Relaxed surfaces of Ni3Fe7 (P4/mmm)

Miller indices refer to the conventional cell with roughly a = 2.5 Å, c = 18.0 Å. A slab's termination, or an adsorbate's site, needn't be the most stable one. Unless it was free, the lattice is the bulk crystal's, which may come from another functional.

A (105) slab (42 Fe and 18 Ni atoms, net moment 132.9 μB), relaxed in r2SCAN:
60
Lattice="2.496 0 0 0 22.2641 0 0 0 24.6003" pbc="T T F"
Fe 0 1.845 7.07
Ni 1.248 3.977 7.148
Fe 0 6.133 7.077
Fe 0 15.197 7.097
Fe 1.248 17.507 7.076
Fe 1.248 21.822 7.077
Fe 1.248 8.455 7.21
Fe 0 10.865 7.176
Ni 1.248 13.032 7.248
Ni 0 19.656 7.176
Ni 1.248 2.412 9.113
Fe 0 4.616 9.147
Ni 0 18.016 9.122
Fe 0 0.264 9.2
Fe 1.248 6.933 9.227
Ni 1.248 11.414 9.215
Fe 0 13.589 9.244
Fe 1.248 15.879 9.211
Fe 1.248 20.216 9.177
Fe 0 9.27 9.283
Ni 1.248 1.033 11.212
Fe 0 3.202 11.171
Ni 0 16.63 11.221
Fe 1.248 18.809 11.187
Fe 1.248 5.524 11.285
Ni 1.248 10.003 11.291
Fe 0 12.176 11.285
Fe 0 21.124 11.3
Fe 0 7.841 11.367
Fe 1.248 14.483 11.375
Fe 0 1.83 13.233
Fe 1.248 17.453 13.225
Fe 1.248 4.147 13.315
Fe 0 10.811 13.3
Fe 0 19.76 13.316
Ni 1.248 21.932 13.309
Fe 0 6.47 13.429
Ni 1.248 8.638 13.389
Fe 1.248 13.126 13.413
Ni 0 15.306 13.379
Fe 0 0.402 15.317
Fe 1.248 2.738 15.374
Fe 0 9.408 15.4
Fe 1.248 11.72 15.424
Fe 1.248 16.057 15.389
Fe 0 18.347 15.356
Ni 1.248 20.522 15.386
Fe 0 5.055 15.454
Ni 1.248 7.259 15.488
Ni 0 13.919 15.478
Fe 1.248 1.216 17.39
Ni 0 12.28 17.424
Ni 1.248 18.903 17.352
Fe 0 21.071 17.424
Fe 0 3.538 17.524
Ni 1.248 5.695 17.453
Fe 0 7.826 17.531
Fe 1.248 10.113 17.523
Fe 1.248 14.429 17.525
Fe 0 16.739 17.503

A (001) slab (7 Fe and 3 Ni atoms, net moment 21.8 μB), relaxed in r2SCAN with the first 4 atoms held:
10
Lattice="2.496 0 0 0 2.496 0 0 0 30.6219" pbc="T T F"
Fe 0 0 12.563
Fe 1.248 1.248 14.517
Ni 0 0 16.289
Fe 1.248 1.248 18.06
Fe 1.248 1.248 7.106
Fe 0 0 9.013
Ni 1.248 1.248 10.792
Fe 0 0 20.009
Ni 1.248 1.248 21.789
Fe 0 0 23.542

A (103) slab (35 Fe and 15 Ni atoms, net moment 110.7 μB), relaxed in r2SCAN with the first 18 atoms held:
50
Lattice="2.496 0 0 0 19.8999 0 0 0 25.2824" pbc="T T F"
Fe 0 0.634 10.784
Ni 1.248 10.581 10.783
Fe 1.248 18.254 11.205
Fe 0 8.474 11.275
Fe 1.248 6.193 11.695
Ni 0 16.143 11.695
Fe 0 3.912 12.116
Fe 1.248 14.032 12.185
Ni 1.248 1.805 12.607
Fe 0 11.752 12.606
Ni 1.248 9.642 13.096
Fe 0 19.594 13.097
Fe 1.248 17.314 13.518
Fe 0 7.535 13.587
Fe 1.248 5.254 14.008
Ni 0 15.204 14.008
Fe 0 2.972 14.428
Fe 1.248 13.093 14.498
Ni 0 18.008 7.141
Fe 1.248 8.067 7.239
Fe 0 5.829 7.535
Fe 1.248 15.919 7.599
Fe 0 13.735 7.94
Ni 1.248 3.728 8.024
Fe 0 1.622 8.406
Ni 1.248 11.623 8.475
Fe 1.248 19.275 8.825
Fe 0 9.528 8.918
Fe 1.248 7.161 9.424
Ni 0 17.132 9.386
Fe 0 4.851 9.82
Fe 1.248 14.978 9.887
Ni 1.248 2.712 10.272
Fe 0 12.696 10.289
Fe 0 10.825 14.92
Ni 1.248 0.909 14.952
Ni 1.248 8.722 15.415
Fe 0 18.661 15.391
Fe 1.248 16.367 15.808
Fe 0 6.575 15.879
Fe 1.248 4.225 16.315
Ni 0 14.183 16.371
Fe 0 2.003 16.833
Fe 1.248 12.095 16.852
Ni 1.248 19.785 17.191
Fe 0 9.797 17.259
Ni 1.248 7.69 17.67
Fe 0 17.698 17.712
Fe 0 5.537 18.027
Fe 1.248 15.518 18.011

A (100) slab (35 Fe and 15 Ni atoms, net moment 110.8 μB), relaxed in r2SCAN with the first 20 atoms held:
50
Lattice="2.496 0 0 0 18.4373 0 0 0 25.3722" pbc="T T F"
Fe 1.248 1.771 10.814
Ni 1.248 5.496 10.814
Fe 1.248 9.219 10.814
Ni 1.248 12.941 10.814
Fe 1.248 16.666 10.814
Ni 0 0 12.062
Fe 0 3.725 12.062
Fe 0 7.263 12.062
Fe 0 11.174 12.062
Fe 0 14.712 12.062
Fe 1.248 1.771 13.31
Ni 1.248 5.496 13.31
Fe 1.248 9.219 13.31
Ni 1.248 12.941 13.31
Fe 1.248 16.666 13.31
Ni 0 0 14.558
Fe 0 3.725 14.558
Fe 0 7.263 14.558
Fe 0 11.174 14.558
Fe 0 14.712 14.558
Ni 0 0 7.129
Fe 0 3.67 7.199
Fe 0 7.348 7.2
Fe 0 11.089 7.2
Fe 0 14.767 7.199
Ni 1.248 5.504 8.244
Ni 1.248 12.933 8.244
Fe 1.248 1.745 8.272
Fe 1.248 9.219 8.349
Fe 1.248 16.692 8.272
Ni 0 0 9.561
Fe 0 3.723 9.567
Fe 0 7.246 9.583
Fe 0 11.191 9.583
Fe 0 14.714 9.567
Fe 1.248 1.78 15.797
Ni 1.248 5.507 15.817
Fe 1.248 9.219 15.792
Ni 1.248 12.93 15.817
Fe 1.248 16.657 15.797
Ni 0 0 17.112
Fe 0 3.761 17.098
Fe 0 7.254 17.114
Fe 0 11.183 17.114
Fe 0 14.677 17.098
Fe 1.248 1.83 18.166
Fe 1.248 9.219 18.176
Fe 1.248 16.607 18.166
Ni 1.248 5.504 18.255
Ni 1.248 12.933 18.255
